Relaxed surfaces of AgInS2 (Pna21)

Miller indices refer to the conventional cell with roughly a = 7.0 Å, b = 8.3 Å, c = 6.7 Å. A slab's termination, or an adsorbate's site, needn't be the most stable one. Unless it was free, the lattice is the bulk crystal's, which may come from another functional.

A (011) slab (8 Ag, 8 In and 16 S atoms), relaxed in r2SCAN+rVV10 with the first 12 atoms held:
32
Lattice="7.0087 0 0 0 10.6369 0 0 0 24.1434" pbc="T T F"
Ag 2.887 1.842 10.419
Ag 0.618 7.161 10.419
S 4.012 4.041 11.033
S 6.501 9.36 11.033
Ag 6.391 3.459 11.735
Ag 4.122 8.777 11.735
S 2.884 0.27 12.408
S 0.62 5.589 12.408
In 2.963 5.072 13.01
In 0.541 10.39 13.01
S 6.389 1.831 13.678
S 4.124 7.149 13.678
S 2.923 4.493 7.194
S 0.582 9.812 7.194
S 4.105 0.873 8.337
In 0.855 4.28 8.342
S 6.408 6.192 8.337
In 2.649 9.598 8.342
In 6.361 0.205 9.019
In 4.152 5.523 9.019
S 0.466 2.341 9.76
S 3.038 7.66 9.76
In 4.022 1.28 14.397
In 6.491 6.599 14.397
S 2.852 3.449 14.886
S 0.652 8.768 14.886
Ag 0.294 3.424 15.31
Ag 3.21 8.742 15.31
Ag 4.71 4.413 15.993
Ag 5.803 9.731 15.993
S 3.775 0.161 16.55
S 6.738 5.48 16.55

A (210) slab (16 Ag, 16 In and 32 S atoms), relaxed in r2SCAN+rVV10:
64
Lattice="6.7154 0 0 0 17.9251 0 0 0 27.1584" pbc="T T F"
S 2.598 13.186 6.635
Ag 4.527 13.288 7.936
S 5.807 17.256 7.891
S 2.433 1.799 8.182
S 5.571 6.732 8.537
In 1.726 12.331 8.64
In 3.55 17.647 8.682
S 2.402 9.819 8.817
Ag 0.066 1.394 8.935
Ag 0.462 8.436 9.002
Ag 3.265 7.321 9.223
S 6.285 13.355 9.501
S 2.528 15.687 9.631
In 0.052 15.795 9.65
In 3.108 3.037 10.229
S 5.58 3.055 10.319
S 2.162 5.3 10.317
In 6.368 5.425 10.394
S 5.709 9.824 11.024
In 3.244 9.979 11.144
S 2.506 12.34 11.364
Ag 3.252 17.127 11.607
S 5.838 16.864 11.729
Ag 0.006 11.969 11.763
Ag 6.545 1.389 12.024
S 2.395 1.528 12.092
Ag 3.233 6.233 12.435
S 5.754 6.15 12.705
In 6.536 8.475 12.901
S 2.313 8.572 12.931
In 3.269 13.343 13.49
S 2.376 15.629 13.523
S 5.734 13.258 13.635
In 6.627 15.544 13.669
S 5.671 2.39 14.227
In 3.179 2.487 14.257
S 2.396 4.812 14.453
Ag 6.591 4.729 14.724
S 5.753 9.434 15.067
Ag 3.187 9.573 15.135
S 2.48 12.023 15.429
Ag 3.363 16.918 15.396
Ag 6.61 11.759 15.551
S 5.864 16.547 15.794
In 6.601 0.983 16.015
S 2.351 1.137 16.134
In 3.01 5.537 16.764
S 5.52 5.662 16.841
S 2.222 7.907 16.839
In 6.466 7.924 16.929
In 3.409 13.092 17.508
S 5.885 13.2 17.528
S 2.928 15.532 17.657
Ag 6.623 3.641 17.935
Ag 3.82 2.526 18.156
Ag 3.423 9.567 18.224
S 5.76 1.143 18.341
In 0.193 11.239 18.477
In 5.084 16.556 18.519
S 2.213 4.23 18.621
S 5.79 9.163 18.976
Ag 1.169 15.599 19.222
S 2.45 11.63 19.268
S 5.955 15.701 20.524

A (110) slab (8 Ag, 8 In and 16 S atoms), relaxed in r2SCAN+rVV10:
32
Lattice="6.7154 0 0 0 10.8245 0 0 0 24.703" pbc="T T F"
S 5.966 8.941 6.936
Ag 3.862 8.609 7.894
S 2.488 4.264 8.22
S 5.831 1.814 8.541
Ag 0.117 4.05 9.02
In 3.561 2.328 9.132
In 6.541 8.162 9.084
S 2.29 8 9.559
In 3.266 5.811 10.002
S 5.732 5.962 10.084
S 2.433 0.845 10.651
In 6.657 0.971 10.713
S 5.981 9.501 11.171
Ag 3.507 9.441 11.313
S 2.55 4.821 12.185
Ag 0.008 4.949 12.212
Ag 3.366 2.379 12.491
S 5.908 2.507 12.518
Ag 0.149 8.712 13.39
S 2.624 8.651 13.532
In 3.299 6.357 13.99
S 5.79 6.483 14.052
S 2.374 1.365 14.619
In 6.624 1.517 14.701
S 5.648 10.153 15.144
In 0.203 5 15.571
In 3.183 9.99 15.619
Ag 3.474 3.278 15.683
S 2.473 5.514 16.162
S 5.846 3.064 16.483
Ag 0.504 9.543 16.809
S 2.608 9.211 17.767

A (010) slab (12 Ag, 12 In and 24 S atoms), relaxed in r2SCAN+rVV10 with the first 16 atoms held:
48
Lattice="6.7154 0 0 0 7.0087 0 0 0 37.1236" pbc="T T F"
S 5.846 2.997 15.449
Ag 0.043 0.618 15.457
S 2.578 0.62 15.493
In 3.371 2.963 15.473
Ag 0.043 4.122 17.542
S 2.578 4.124 17.506
In 3.371 6.467 17.527
S 5.846 6.501 17.55
In 0.014 0.541 19.597
S 2.489 0.508 19.574
Ag 3.401 2.887 19.582
S 5.936 2.884 19.618
S 5.936 6.389 21.63
In 0.014 4.046 21.651
S 2.489 4.012 21.675
Ag 3.401 6.391 21.666
S 5.828 3.331 6.786
S 2.494 0.699 7.332
In 3.748 2.744 7.705
Ag 0.074 1.328 7.852
Ag 6.59 4.003 9.098
S 2.466 4.15 9.262
In 3.328 6.464 9.291
S 5.827 6.502 9.297
Ag 3.384 2.893 11.293
S 5.932 2.897 11.338
S 2.473 0.51 11.361
In 6.709 0.535 11.358
In 0.004 4.043 13.392
S 2.482 3.994 13.418
Ag 3.39 6.367 13.428
S 5.923 6.386 13.392
Ag 0.032 0.642 23.696
S 2.565 0.623 23.731
In 3.362 2.965 23.732
S 5.839 3.015 23.706
Ag 0.026 4.116 25.831
S 2.574 4.112 25.785
In 3.351 6.473 25.766
S 5.83 6.499 25.763
S 2.469 0.506 27.827
In 6.686 0.545 27.833
S 5.824 2.859 27.861
Ag 3.232 3.006 28.026
Ag 3.432 5.681 29.271
In 0.391 4.265 29.419
S 5.852 6.31 29.792
S 2.471 3.678 30.338

A (010) slab (12 Ag, 12 In and 24 S atoms), relaxed in r2SCAN+rVV10 with the first 16 atoms held:
48
Lattice="6.7154 0 0 0 7.0087 0 0 0 37.1348" pbc="T T F"
S 2.578 4.124 15.449
Ag 0.043 4.122 15.485
In 3.371 6.467 15.47
S 5.846 6.501 15.493
In 0.014 0.541 17.54
S 2.489 0.508 17.517
Ag 3.401 2.887 17.525
S 5.936 2.884 17.561
In 0.014 4.046 19.594
S 2.489 4.012 19.618
Ag 3.401 6.391 19.61
S 5.936 6.389 19.574
Ag 0.043 0.618 21.65
S 5.846 2.997 21.641
S 2.578 0.62 21.686
In 3.371 2.963 21.665
S 2.608 4.081 6.776
S 5.861 6.456 7.281
Ag 0.406 4.259 7.818
In 3.544 5.979 7.818
Ag 3.186 3.164 9.016
In 6.71 0.529 9.301
S 2.485 0.647 9.264
S 5.799 2.848 9.384
S 2.463 4 11.344
Ag 3.36 6.405 11.314
S 5.907 6.379 11.347
In 6.694 4.033 11.365
Ag 0.049 0.611 13.4
S 2.578 0.615 13.432
In 3.36 2.963 13.406
S 5.835 2.984 13.418
Ag 0.049 4.115 23.734
S 2.578 4.119 23.703
In 3.36 6.467 23.729
S 5.835 6.489 23.717
S 2.463 0.495 25.79
In 6.694 0.529 25.77
Ag 3.36 2.9 25.821
S 5.907 2.874 25.788
In 6.71 4.033 27.833
S 5.799 6.352 27.751
S 2.485 4.151 27.871
Ag 3.186 6.669 28.119
Ag 0.406 0.755 29.316
In 3.544 2.475 29.316
S 5.861 2.952 29.854
S 2.608 0.576 30.358

A (100) slab (12 Ag, 12 In and 24 S atoms), relaxed in r2SCAN+rVV10 with the first 16 atoms held:
48
Lattice="6.7154 0 0 0 8.249 0 0 0 33.1619" pbc="T T F"
Ag 3.401 3.105 14.211
S 5.936 3.068 14.209
In 3.371 7.214 14.287
S 5.846 7.237 14.321
S 2.489 1.012 15.336
In 0.014 1.035 15.37
Ag 0.043 5.144 15.446
S 2.578 5.181 15.449
Ag 3.401 1.02 17.715
S 5.936 1.056 17.713
S 5.846 5.136 17.826
In 3.371 5.16 17.792
S 2.489 3.113 18.841
In 0.014 3.089 18.875
Ag 0.043 7.229 18.951
S 2.578 7.193 18.953
S 6.077 3.009 6.837
S 5.849 7.198 7.34
Ag 3.898 3.449 7.79
S 2.466 1.233 8.135
In 3.59 7.347 8.09
In 6.656 1.138 8.212
Ag 6.462 4.888 8.389
S 2.407 5.261 8.578
Ag 3.348 0.953 10.514
S 5.912 1.023 10.628
In 3.321 5.055 10.897
S 5.804 5.116 10.865
In 6.671 3.024 11.844
S 2.449 2.976 11.851
Ag 0.031 7.243 11.919
S 2.577 7.179 11.94
Ag 3.388 3.118 21.243
S 5.935 3.055 21.222
In 3.314 7.149 21.318
S 5.807 7.1 21.311
In 6.679 0.93 22.265
S 2.446 0.991 22.297
S 2.555 5.147 22.534
Ag 6.706 5.078 22.648
S 5.765 1.137 24.584
Ag 3.105 0.763 24.773
In 3.298 5.263 24.95
S 5.824 5.357 25.026
In 0.232 3.223 25.072
Ag 0.54 7.573 25.371
S 2.491 3.074 25.821
S 2.719 7.133 26.325
